Relaxed structures from a DFT study of F at the coincidence interface of Ru(0001) with Ti-terminated TiN(111)

They can include metastable forms and reference structures, such as a clean host or a free molecule. Learned potentials proposed many of the starting structures, and made any amorphous part.

A slab (FN39Ru96Ti52, net moment 8.2 μB), relaxed in r2SCAN with the first 42 atoms held:
188
Lattice="10.8172 0 0 -5.4086 9.368 0 0 0 33.02" pbc="T T F"
N 9.146 0.509 12.517
N 1.241 1.209 12.483
N 4.123 1.935 12.506
N 7.038 2.648 12.53
N -0.829 3.342 12.506
N 2.091 4.081 12.517
N 4.997 4.837 12.53
N -2.904 5.509 12.53
N 5.836 7.718 12.506
N -2.106 8.404 12.517
N 0.021 6.216 12.559
N 2.923 7.017 12.559
N 0.777 9.129 12.559
Ti 0.005 0.037 13.664
Ti 2.873 0.724 13.664
Ti 5.772 1.468 13.702
Ti 8.705 2.208 13.712
Ti 0.844 2.865 13.664
Ti 3.782 3.613 13.712
Ti 6.649 4.331 13.696
Ti -1.25 5.003 13.702
Ti 1.758 5.74 13.688
Ti 4.608 6.523 13.702
Ti -3.357 7.173 13.712
Ti -0.503 7.863 13.688
Ti 2.466 8.76 13.688
Ru 1.241 1.209 15.93
Ru 3.972 1.2 15.915
Ru 6.758 1.179 15.923
Ru 9.415 1.167 15.922
Ru 2.525 3.518 15.922
Ru 5.323 3.512 15.897
Ru -0.117 3.578 15.915
Ru 8.022 3.593 15.897
Ru 3.865 5.813 15.923
Ru 6.602 5.89 15.897
Ru -1.492 6.002 15.923
Ru 5.276 8.216 15.915
Ru -2.811 8.309 15.922
Ru 1.175 5.907 16.024
Ru 2.613 8.171 16.024
Ru -0.067 8.285 16.024
Ti 10.809 0.005 6.503
Ti 2.908 0.729 6.503
Ti 5.818 1.448 6.503
Ti 8.728 2.169 6.502
Ti 0.822 2.892 6.503
Ti 3.737 3.613 6.502
Ti 6.649 4.332 6.5
Ti -1.256 5.054 6.503
Ti 1.656 5.774 6.507
Ti 4.568 6.492 6.503
Ti -3.335 7.213 6.502
Ti -0.422 7.934 6.507
Ti 2.487 8.654 6.507
N 4.569 0.247 7.622
N 7.478 0.968 7.622
N -0.425 1.689 7.617
N 2.49 2.412 7.617
N 5.4 3.132 7.618
N 8.313 3.849 7.619
N 0.41 4.572 7.622
N 3.322 5.296 7.622
N 6.236 6.013 7.619
N -1.669 6.731 7.622
N 1.241 7.454 7.626
N 4.152 8.175 7.622
N -3.75 8.894 7.617
Ti 9.142 0.491 8.828
Ti 1.241 1.209 8.821
Ti 4.154 1.928 8.83
Ti 7.062 2.649 8.828
Ti -0.838 3.372 8.83
Ti 2.078 4.093 8.828
Ti 4.987 4.816 8.828
Ti -2.917 5.53 8.828
Ti -0.003 6.252 8.837
Ti 2.905 6.977 8.837
Ti 5.816 7.695 8.83
Ti -2.088 8.41 8.828
Ti 0.822 9.133 8.837
N 10.809 0.006 10.069
N 2.907 0.728 10.069
N 5.812 1.45 10.081
N 8.722 2.166 10.075
N 0.824 2.892 10.069
N 3.738 3.619 10.075
N 6.649 4.332 10.078
N -1.254 5.047 10.081
N 1.66 5.777 10.089
N 4.573 6.498 10.081
N -3.329 7.209 10.075
N -0.421 7.93 10.089
N 2.484 8.656 10.089
Ti 4.563 0.242 11.334
Ti 7.467 0.97 11.333
Ti -0.428 1.681 11.323
Ti 2.484 2.419 11.323
Ti 5.387 3.138 11.325
Ti 8.314 3.835 11.325
Ti 0.416 4.57 11.335
Ti 3.329 5.304 11.333
Ti 6.247 6.022 11.325
Ti -1.666 6.72 11.333
Ti 4.151 8.183 11.334
Ti -3.742 8.895 11.323
Ti 1.241 7.454 11.361
Ru -0.113 2.002 18.045
Ru 2.601 1.983 18.045
Ru 6.647 4.332 18.032
Ru -4.181 9.01 18.045
Ru 5.324 1.984 18.055
Ru 8.021 2.008 18.055
Ru 1.228 4.331 18.075
Ru 3.949 4.304 18.056
Ru -1.474 4.36 18.056
Ru 2.587 6.647 18.11
Ru -2.844 6.683 18.055
Ru -0.135 6.69 18.111
Ru 5.275 6.652 18.056
Ru -1.461 9.025 18.075
Ru 1.264 9.026 18.11
Ru 3.95 9.007 18.075
Ru 1.239 1.209 20.155
Ru 3.947 1.215 20.169
Ru 6.659 1.222 20.176
Ru 9.357 1.213 20.167
Ru 2.592 3.543 20.167
Ru 5.302 3.547 20.166
Ru -0.122 3.551 20.169
Ru 7.999 3.557 20.167
Ru -1.483 5.896 20.176
Ru 1.231 5.888 20.195
Ru 3.949 5.875 20.176
Ru 6.641 5.888 20.166
Ru -2.824 8.238 20.167
Ru -0.113 8.244 20.195
Ru 2.599 8.23 20.194
Ru 5.299 8.227 20.169
Ru -0.113 1.991 22.325
Ru 2.588 1.988 22.325
Ru 5.296 1.989 22.33
Ru 8 1.991 22.33
Ru -1.467 4.336 22.33
Ru 1.237 4.329 22.332
Ru 3.94 4.33 22.33
Ru 6.646 4.332 22.322
Ru -2.821 6.676 22.33
Ru -0.12 6.673 22.337
Ru 2.593 6.671 22.338
Ru 5.29 6.673 22.33
Ru -4.173 9.018 22.325
Ru -1.47 9.018 22.332
Ru 1.238 9.021 22.337
Ru 3.945 9.017 22.332
Ru 1.237 1.209 24.465
Ru 3.942 1.21 24.468
Ru 6.646 1.214 24.485
Ru 9.349 1.208 24.467
Ru 8 3.549 24.47
Ru -0.117 3.551 24.468
Ru 2.589 3.552 24.467
Ru 5.292 3.55 24.47
Ru -1.472 5.891 24.484
Ru 1.236 5.885 24.464
Ru 3.945 5.89 24.484
Ru 6.646 5.895 24.469
Ru -2.819 8.235 24.467
Ru -0.122 8.24 24.463
Ru 2.597 8.239 24.465
Ru 5.294 8.234 24.468
Ru -0.114 1.989 26.513
Ru 2.588 1.99 26.512
Ru 5.287 2.006 26.515
Ru 8.006 2.003 26.515
Ru -1.476 4.317 26.515
Ru 1.237 4.299 26.506
Ru 3.95 4.319 26.515
Ru 6.646 4.332 26.512
Ru -2.834 6.673 26.516
Ru -0.101 6.684 26.514
Ru 2.574 6.681 26.514
Ru 5.311 6.673 26.515
Ru -4.17 9.017 26.513
Ru -1.494 9.033 26.506
Ru 1.239 8.999 26.514
Ru 3.971 9.032 26.506
F 1.235 7.452 28.156

A slab (FN39Ru96Ti52, net moment 8.2 μB), relaxed in r2SCAN with the first 42 atoms held:
188
Lattice="10.8172 0 0 -5.4086 9.368 0 0 0 33.02" pbc="T T F"
N 9.146 0.509 12.517
N 1.241 1.209 12.483
N 4.123 1.935 12.506
N 7.038 2.648 12.53
N -0.829 3.342 12.506
N 2.091 4.081 12.517
N 4.997 4.837 12.53
N -2.904 5.509 12.53
N 5.836 7.718 12.506
N -2.106 8.404 12.517
N 0.021 6.216 12.559
N 2.923 7.017 12.559
N 0.777 9.129 12.559
Ti 0.005 0.037 13.664
Ti 2.873 0.724 13.664
Ti 5.772 1.468 13.702
Ti 8.705 2.208 13.712
Ti 0.844 2.865 13.664
Ti 3.782 3.613 13.712
Ti 6.649 4.331 13.696
Ti -1.25 5.003 13.702
Ti 1.758 5.74 13.688
Ti 4.608 6.523 13.702
Ti -3.357 7.173 13.712
Ti -0.503 7.863 13.688
Ti 2.466 8.76 13.688
Ru 1.241 1.209 15.93
Ru 3.972 1.2 15.915
Ru 6.758 1.179 15.923
Ru 9.415 1.167 15.922
Ru 2.525 3.518 15.922
Ru 5.323 3.512 15.897
Ru -0.117 3.578 15.915
Ru 8.022 3.593 15.897
Ru 3.865 5.813 15.923
Ru 6.602 5.89 15.897
Ru -1.492 6.002 15.923
Ru 5.276 8.216 15.915
Ru -2.811 8.309 15.922
Ru 1.175 5.907 16.024
Ru 2.613 8.171 16.024
Ru -0.067 8.285 16.024
Ti 10.809 0.005 6.503
Ti 2.908 0.729 6.503
Ti 5.818 1.448 6.502
Ti 8.728 2.169 6.502
Ti 0.822 2.892 6.503
Ti 3.737 3.613 6.502
Ti 6.649 4.332 6.5
Ti -1.256 5.053 6.503
Ti 1.656 5.774 6.507
Ti 4.568 6.492 6.502
Ti -3.335 7.213 6.502
Ti -0.422 7.934 6.507
Ti 2.488 8.654 6.507
N 4.569 0.247 7.622
N 7.478 0.968 7.622
N -0.425 1.689 7.617
N 2.49 2.412 7.617
N 5.4 3.132 7.618
N 8.313 3.849 7.618
N 0.41 4.572 7.622
N 3.322 5.296 7.622
N 6.236 6.013 7.618
N -1.669 6.731 7.622
N 1.241 7.454 7.625
N 4.152 8.175 7.622
N -3.75 8.894 7.617
Ti 9.142 0.491 8.828
Ti 1.241 1.209 8.821
Ti 4.154 1.928 8.829
Ti 7.062 2.649 8.828
Ti -0.838 3.372 8.829
Ti 2.078 4.093 8.828
Ti 4.987 4.816 8.828
Ti -2.917 5.53 8.828
Ti -0.003 6.252 8.837
Ti 2.905 6.977 8.836
Ti 5.816 7.695 8.829
Ti -2.088 8.41 8.828
Ti 0.822 9.133 8.837
N 10.809 0.006 10.069
N 2.907 0.728 10.069
N 5.812 1.45 10.081
N 8.722 2.166 10.074
N 0.824 2.892 10.069
N 3.738 3.619 10.074
N 6.649 4.332 10.078
N -1.254 5.047 10.081
N 1.66 5.777 10.089
N 4.573 6.498 10.081
N -3.329 7.209 10.075
N -0.421 7.93 10.089
N 2.484 8.656 10.089
Ti 4.563 0.242 11.334
Ti 7.467 0.97 11.333
Ti -0.428 1.681 11.322
Ti 2.484 2.419 11.323
Ti 5.387 3.138 11.325
Ti 8.314 3.835 11.325
Ti 0.416 4.57 11.335
Ti 3.329 5.304 11.332
Ti 6.247 6.022 11.325
Ti -1.666 6.72 11.333
Ti 4.151 8.183 11.334
Ti -3.742 8.895 11.323
Ti 1.241 7.454 11.361
Ru -0.112 2.003 18.044
Ru 2.602 1.983 18.044
Ru 6.647 4.333 18.033
Ru -4.18 9.01 18.044
Ru 5.325 1.984 18.055
Ru 8.021 2.009 18.055
Ru 1.23 4.332 18.076
Ru 3.949 4.306 18.057
Ru -1.474 4.361 18.056
Ru 2.587 6.647 18.111
Ru -2.843 6.683 18.056
Ru -0.135 6.691 18.111
Ru 5.275 6.652 18.057
Ru -1.46 9.025 18.074
Ru 1.265 9.026 18.11
Ru 3.949 9.006 18.075
Ru 1.24 1.21 20.158
Ru 3.948 1.216 20.17
Ru 6.661 1.223 20.176
Ru 9.358 1.216 20.167
Ru 2.593 3.543 20.168
Ru 5.302 3.548 20.167
Ru -0.122 3.551 20.168
Ru 8.002 3.557 20.165
Ru -1.483 5.897 20.177
Ru 1.231 5.887 20.196
Ru 3.95 5.876 20.174
Ru 6.641 5.89 20.166
Ru -2.823 8.239 20.168
Ru -0.114 8.245 20.197
Ru 2.601 8.232 20.196
Ru 5.3 8.228 20.169
Ru -0.109 1.99 22.334
Ru 2.587 1.988 22.326
Ru 5.298 1.99 22.33
Ru 8.001 1.992 22.337
Ru -1.467 4.338 22.337
Ru 1.237 4.329 22.331
Ru 3.942 4.329 22.33
Ru 6.647 4.333 22.323
Ru -2.821 6.677 22.33
Ru -0.119 6.674 22.33
Ru 2.591 6.673 22.33
Ru 5.294 6.675 22.329
Ru -4.172 9.022 22.326
Ru -1.469 9.019 22.331
Ru 1.239 9.023 22.331
Ru 3.947 9.019 22.332
Ru 1.241 1.208 24.487
Ru 3.942 1.215 24.472
Ru 6.644 1.21 24.485
Ru 9.352 1.203 24.462
Ru -0.109 3.555 24.463
Ru 2.588 3.55 24.467
Ru 5.297 3.552 24.467
Ru 7.992 3.556 24.459
Ru -1.468 5.897 24.485
Ru 1.236 5.893 24.47
Ru 3.943 5.894 24.463
Ru 6.648 5.893 24.466
Ru -2.821 8.236 24.472
Ru -0.111 8.235 24.474
Ru 2.59 8.238 24.471
Ru 5.297 8.238 24.468
Ru -0.131 2.001 26.516
Ru 2.608 1.994 26.515
Ru 5.281 1.995 26.515
Ru 8.015 2.002 26.518
Ru -1.468 4.315 26.516
Ru 1.266 4.35 26.506
Ru 3.945 4.335 26.514
Ru 6.618 4.349 26.508
Ru -2.826 6.689 26.516
Ru -0.106 6.69 26.514
Ru 2.592 6.673 26.512
Ru 5.295 6.673 26.513
Ru -4.162 9.002 26.515
Ru -1.464 9.018 26.512
Ru 1.235 9.003 26.514
Ru 3.945 8.983 26.507
F -1.465 2.766 28.16

A slab (FN39Ru96Ti52, net moment 8.2 μB), relaxed in r2SCAN with the first 42 atoms held:
188
Lattice="10.8172 0 0 -5.4086 9.368 0 0 0 33.02" pbc="T T F"
N 9.146 0.509 12.517
N 1.241 1.209 12.483
N 4.123 1.935 12.506
N 7.038 2.648 12.53
N -0.829 3.342 12.506
N 2.091 4.081 12.517
N 4.997 4.837 12.53
N -2.904 5.509 12.53
N 5.836 7.718 12.506
N -2.106 8.404 12.517
N 0.021 6.216 12.559
N 2.923 7.017 12.559
N 0.777 9.129 12.559
Ti 0.005 0.037 13.664
Ti 2.873 0.724 13.664
Ti 5.772 1.468 13.702
Ti 8.705 2.208 13.712
Ti 0.844 2.865 13.664
Ti 3.782 3.613 13.712
Ti 6.649 4.331 13.696
Ti -1.25 5.003 13.702
Ti 1.758 5.74 13.688
Ti 4.608 6.523 13.702
Ti -3.357 7.173 13.712
Ti -0.503 7.863 13.688
Ti 2.466 8.76 13.688
Ru 1.241 1.209 15.93
Ru 3.972 1.2 15.915
Ru 6.758 1.179 15.923
Ru 9.415 1.167 15.922
Ru 2.525 3.518 15.922
Ru 5.323 3.512 15.897
Ru -0.117 3.578 15.915
Ru 8.022 3.593 15.897
Ru 3.865 5.813 15.923
Ru 6.602 5.89 15.897
Ru -1.492 6.002 15.923
Ru 5.276 8.216 15.915
Ru -2.811 8.309 15.922
Ru 1.175 5.907 16.024
Ru 2.613 8.171 16.024
Ru -0.067 8.285 16.024
Ti 10.809 0.005 6.503
Ti 2.908 0.729 6.503
Ti 5.818 1.448 6.502
Ti 8.728 2.169 6.502
Ti 0.822 2.892 6.503
Ti 3.737 3.613 6.502
Ti 6.649 4.332 6.5
Ti -1.256 5.054 6.503
Ti 1.656 5.774 6.507
Ti 4.568 6.492 6.502
Ti -3.335 7.213 6.502
Ti -0.422 7.935 6.507
Ti 2.488 8.654 6.507
N 4.569 0.247 7.622
N 7.478 0.968 7.622
N -0.425 1.689 7.617
N 2.49 2.412 7.617
N 5.4 3.132 7.618
N 8.313 3.849 7.618
N 0.41 4.572 7.622
N 3.322 5.296 7.622
N 6.236 6.013 7.618
N -1.669 6.731 7.622
N 1.241 7.454 7.625
N 4.152 8.175 7.622
N -3.75 8.894 7.617
Ti 9.142 0.491 8.828
Ti 1.241 1.209 8.821
Ti 4.154 1.928 8.829
Ti 7.062 2.649 8.828
Ti -0.838 3.372 8.829
Ti 2.078 4.093 8.828
Ti 4.987 4.816 8.828
Ti -2.917 5.53 8.828
Ti -0.003 6.252 8.837
Ti 2.905 6.977 8.836
Ti 5.816 7.695 8.829
Ti -2.088 8.41 8.828
Ti 0.822 9.133 8.837
N 10.809 0.006 10.068
N 2.907 0.728 10.069
N 5.812 1.45 10.081
N 8.722 2.166 10.074
N 0.824 2.892 10.069
N 3.738 3.619 10.074
N 6.649 4.332 10.078
N -1.254 5.047 10.081
N 1.66 5.777 10.089
N 4.573 6.498 10.081
N -3.329 7.209 10.074
N -0.421 7.93 10.089
N 2.484 8.656 10.089
Ti 4.563 0.242 11.334
Ti 7.467 0.97 11.333
Ti -0.428 1.681 11.323
Ti 2.484 2.419 11.323
Ti 5.387 3.137 11.325
Ti 8.314 3.835 11.324
Ti 0.416 4.57 11.335
Ti 3.329 5.304 11.332
Ti 6.247 6.022 11.325
Ti -1.666 6.72 11.333
Ti 4.151 8.183 11.334
Ti -3.742 8.895 11.323
Ti 1.241 7.454 11.361
Ru -0.113 2.002 18.042
Ru 2.602 1.983 18.046
Ru 6.647 4.332 18.032
Ru -4.181 9.01 18.046
Ru 5.324 1.983 18.055
Ru 8.019 2.008 18.056
Ru 1.228 4.332 18.075
Ru 3.949 4.306 18.057
Ru -1.475 4.361 18.057
Ru 2.587 6.647 18.11
Ru -2.844 6.682 18.055
Ru -0.136 6.69 18.111
Ru 5.275 6.652 18.057
Ru -1.461 9.025 18.074
Ru 1.264 9.026 18.11
Ru 3.949 9.006 18.074
Ru 1.238 1.209 20.154
Ru 3.947 1.216 20.17
Ru 6.659 1.222 20.177
Ru 9.358 1.213 20.166
Ru 2.592 3.543 20.166
Ru 5.301 3.547 20.166
Ru -0.122 3.551 20.167
Ru 7.999 3.558 20.164
Ru -1.484 5.896 20.177
Ru 1.231 5.887 20.197
Ru 3.949 5.875 20.175
Ru 6.641 5.889 20.166
Ru -2.825 8.238 20.168
Ru -0.115 8.245 20.198
Ru 2.6 8.231 20.197
Ru 5.299 8.227 20.168
Ru -0.113 1.991 22.327
Ru 2.584 1.987 22.332
Ru 5.294 1.99 22.329
Ru 8.006 1.991 22.335
Ru -1.465 4.331 22.335
Ru 1.233 4.326 22.333
Ru 3.94 4.328 22.331
Ru 6.646 4.332 22.32
Ru -2.823 6.677 22.329
Ru -0.118 6.673 22.332
Ru 2.591 6.672 22.329
Ru 5.292 6.674 22.332
Ru -4.174 9.022 22.331
Ru -1.472 9.019 22.329
Ru 1.239 9.019 22.332
Ru 3.946 9.022 22.333
Ru 1.232 1.212 24.476
Ru 3.94 1.212 24.474
Ru 6.646 1.213 24.471
Ru 9.355 1.211 24.474
Ru -0.116 3.545 24.474
Ru 2.589 3.552 24.465
Ru 5.294 3.553 24.468
Ru 7.995 3.552 24.464
Ru -1.471 5.891 24.471
Ru 1.239 5.891 24.476
Ru 3.943 5.892 24.468
Ru 6.645 5.892 24.468
Ru -2.822 8.236 24.473
Ru -0.117 8.236 24.465
Ru 2.592 8.234 24.475
Ru 5.294 8.234 24.466
Ru -0.114 1.989 26.534
Ru 2.622 1.98 26.507
Ru 5.296 1.997 26.515
Ru 7.966 1.978 26.508
Ru 3.947 4.335 26.517
Ru 6.642 4.334 26.517
Ru -1.475 4.365 26.508
Ru 1.24 4.366 26.507
Ru -2.822 6.672 26.516
Ru -0.116 6.674 26.507
Ru 2.591 6.671 26.514
Ru 5.296 6.667 26.518
Ru -4.145 8.994 26.507
Ru -1.468 9.018 26.508
Ru 1.241 9.017 26.507
Ru 3.916 8.994 26.507
F -0.104 1.998 28.471

A slab (FN39Ru96Ti52, net moment 8.2 μB), relaxed in r2SCAN with the first 42 atoms held:
188
Lattice="10.8172 0 0 -5.4086 9.368 0 0 0 33.02" pbc="T T F"
N 9.146 0.509 12.517
N 1.241 1.209 12.483
N 4.123 1.935 12.506
N 7.038 2.648 12.53
N -0.829 3.342 12.506
N 2.091 4.081 12.517
N 4.997 4.837 12.53
N -2.904 5.509 12.53
N 5.836 7.718 12.506
N -2.106 8.404 12.517
N 0.021 6.216 12.559
N 2.923 7.017 12.559
N 0.777 9.129 12.559
Ti 0.005 0.037 13.664
Ti 2.873 0.724 13.664
Ti 5.772 1.468 13.702
Ti 8.705 2.208 13.712
Ti 0.844 2.865 13.664
Ti 3.782 3.613 13.712
Ti 6.649 4.331 13.696
Ti -1.25 5.003 13.702
Ti 1.758 5.74 13.688
Ti 4.608 6.523 13.702
Ti -3.357 7.173 13.712
Ti -0.503 7.863 13.688
Ti 2.466 8.76 13.688
Ru 1.241 1.209 15.93
Ru 3.972 1.2 15.915
Ru 6.758 1.179 15.923
Ru 9.415 1.167 15.922
Ru 2.525 3.518 15.922
Ru 5.323 3.512 15.897
Ru -0.117 3.578 15.915
Ru 8.022 3.593 15.897
Ru 3.865 5.813 15.923
Ru 6.602 5.89 15.897
Ru -1.492 6.002 15.923
Ru 5.276 8.216 15.915
Ru -2.811 8.309 15.922
Ru 1.175 5.907 16.024
Ru 2.613 8.171 16.024
Ru -0.067 8.285 16.024
Ti 10.809 0.005 6.503
Ti 2.908 0.729 6.503
Ti 5.818 1.448 6.502
Ti 8.728 2.169 6.502
Ti 0.822 2.892 6.503
Ti 3.737 3.613 6.502
Ti 6.649 4.332 6.5
Ti -1.256 5.054 6.503
Ti 1.656 5.774 6.507
Ti 4.568 6.492 6.502
Ti -3.335 7.213 6.502
Ti -0.422 7.935 6.507
Ti 2.487 8.654 6.507
N 4.569 0.247 7.622
N 7.478 0.968 7.622
N -0.425 1.689 7.617
N 2.49 2.412 7.617
N 5.4 3.132 7.618
N 8.313 3.849 7.618
N 0.41 4.572 7.622
N 3.322 5.296 7.622
N 6.236 6.013 7.618
N -1.669 6.731 7.622
N 1.241 7.454 7.625
N 4.152 8.175 7.622
N -3.75 8.894 7.617
Ti 9.142 0.491 8.828
Ti 1.241 1.209 8.821
Ti 4.154 1.928 8.829
Ti 7.062 2.649 8.828
Ti -0.838 3.372 8.829
Ti 2.078 4.093 8.828
Ti 4.987 4.816 8.828
Ti -2.917 5.53 8.828
Ti -0.003 6.252 8.836
Ti 2.905 6.977 8.836
Ti 5.816 7.695 8.829
Ti -2.088 8.41 8.828
Ti 0.822 9.133 8.837
N 10.809 0.006 10.068
N 2.907 0.728 10.069
N 5.812 1.45 10.081
N 8.722 2.166 10.074
N 0.824 2.892 10.068
N 3.738 3.619 10.074
N 6.649 4.332 10.078
N -1.254 5.047 10.081
N 1.66 5.777 10.089
N 4.573 6.498 10.081
N -3.329 7.209 10.074
N -0.421 7.93 10.089
N 2.484 8.656 10.089
Ti 4.563 0.242 11.335
Ti 7.467 0.97 11.333
Ti -0.428 1.68 11.323
Ti 2.484 2.419 11.323
Ti 5.387 3.138 11.324
Ti 8.314 3.835 11.324
Ti 0.416 4.569 11.335
Ti 3.329 5.304 11.332
Ti 6.246 6.022 11.325
Ti -1.666 6.72 11.332
Ti 4.151 8.183 11.334
Ti -3.742 8.895 11.323
Ti 1.241 7.454 11.361
Ru -0.113 2.003 18.045
Ru 2.602 1.983 18.045
Ru 6.647 4.331 18.031
Ru -4.181 9.011 18.043
Ru 5.324 1.982 18.056
Ru 8.02 2.008 18.057
Ru 1.228 4.332 18.074
Ru 3.948 4.305 18.054
Ru -1.474 4.361 18.054
Ru 2.586 6.647 18.112
Ru -2.843 6.683 18.056
Ru -0.135 6.691 18.112
Ru 5.274 6.653 18.057
Ru -1.46 9.026 18.074
Ru 1.264 9.027 18.112
Ru 3.948 9.008 18.074
Ru 1.239 1.209 20.157
Ru 3.947 1.216 20.17
Ru 6.659 1.222 20.176
Ru 9.357 1.213 20.168
Ru 2.591 3.543 20.168
Ru 5.302 3.546 20.166
Ru -0.122 3.551 20.169
Ru 7.997 3.557 20.166
Ru -1.484 5.898 20.175
Ru 1.23 5.888 20.196
Ru 3.948 5.877 20.175
Ru 6.641 5.889 20.158
Ru -2.823 8.237 20.166
Ru -0.115 8.244 20.197
Ru 2.6 8.231 20.196
Ru 5.297 8.227 20.169
Ru -0.113 1.992 22.326
Ru 2.587 1.988 22.326
Ru 5.294 1.994 22.335
Ru 8 1.996 22.335
Ru -1.469 4.334 22.327
Ru 1.236 4.328 22.327
Ru 3.941 4.329 22.327
Ru 6.645 4.332 22.321
Ru -2.823 6.679 22.333
Ru -0.122 6.673 22.335
Ru 2.593 6.672 22.335
Ru 5.29 6.675 22.333
Ru -4.174 9.019 22.323
Ru -1.474 9.017 22.333
Ru 1.238 9.019 22.333
Ru 3.947 9.016 22.333
Ru 6.645 5.892 24.435
Ru 1.237 1.21 24.469
Ru 3.94 1.21 24.469
Ru 6.645 1.209 24.466
Ru 9.349 1.209 24.469
Ru 5.299 3.548 24.477
Ru 7.99 3.548 24.477
Ru -0.117 3.551 24.468
Ru 2.588 3.551 24.467
Ru -1.469 5.9 24.476
Ru 1.236 5.893 24.471
Ru 3.94 5.9 24.476
Ru -2.814 8.234 24.478
Ru -0.116 8.237 24.471
Ru 2.587 8.237 24.471
Ru 5.287 8.233 24.478
Ru -0.118 1.989 26.51
Ru 2.592 1.992 26.511
Ru 5.291 1.983 26.514
Ru 8 1.98 26.514
Ru -1.436 4.313 26.504
Ru 1.235 4.335 26.509
Ru 3.909 4.313 26.504
Ru 6.645 4.342 26.523
Ru -2.828 6.67 26.524
Ru -0.105 6.679 26.512
Ru 2.576 6.676 26.512
Ru 5.304 6.67 26.523
Ru -1.46 9.026 26.512
Ru 1.239 9.017 26.518
Ru 3.933 9.024 26.512
Ru -4.172 9.053 26.504
F 6.651 5.888 28.15
